Relaxed surfaces of LiOTiN (P-3m1)

Miller indices refer to the conventional cell with roughly a = 3.2 Å, c = 9.2 Å. A slab's termination, or an adsorbate's site, needn't be the most stable one. Unless it was free, the lattice is the bulk crystal's, which may come from another functional.

A (0001) slab (4 Li, 4 N, 4 O and 4 Ti atoms), relaxed in r2SCAN+rVV10:
16
Lattice="3.3674 0 0 -1.6837 2.9163 0 0 0 30.0349" pbc="T T F"
Li 1.684 0.972 7.43
O 0 1.944 7.68
Ti 0 1.944 9.471
N 1.684 0.972 9.752
N 0 1.944 11.778
Ti 1.684 0.972 12.064
O 1.684 0.972 13.857
Li 0 1.944 14.191
Li 1.684 0.972 15.844
O 0 1.944 16.178
Ti 0 1.944 17.971
N 1.684 0.972 18.257
N 0 1.944 20.283
Ti 1.684 0.972 20.564
O 1.684 0.972 22.355
Li 0 1.944 22.604

A (0001) slab (6 Li, 6 N, 6 O and 6 Ti atoms), relaxed in r2SCAN+rVV10 with the first 10 atoms held:
24
Lattice="3.3674 0 0 -1.6837 2.9163 0 0 0 38.5271" pbc="T T F"
Li 0 1.944 14.193
Li 1.684 0.972 15.842
O 0 1.944 16.176
Ti 0 1.944 17.97
N 1.684 0.972 18.256
N 0 1.944 20.271
Ti 1.684 0.972 20.557
O 1.684 0.972 22.351
Li 0 1.944 22.685
Li 1.684 0.972 24.334
Li 1.684 0.972 7.43
O 0 1.944 7.68
Ti 0 1.944 9.471
N 1.684 0.972 9.752
N 0 1.944 11.778
Ti 1.684 0.972 12.064
O 1.684 0.972 13.857
O 0 1.944 24.67
Ti 0 1.944 26.463
N 1.684 0.972 26.749
N 0 1.944 28.775
Ti 1.684 0.972 29.057
O 1.684 0.972 30.847
Li 0 1.944 31.097
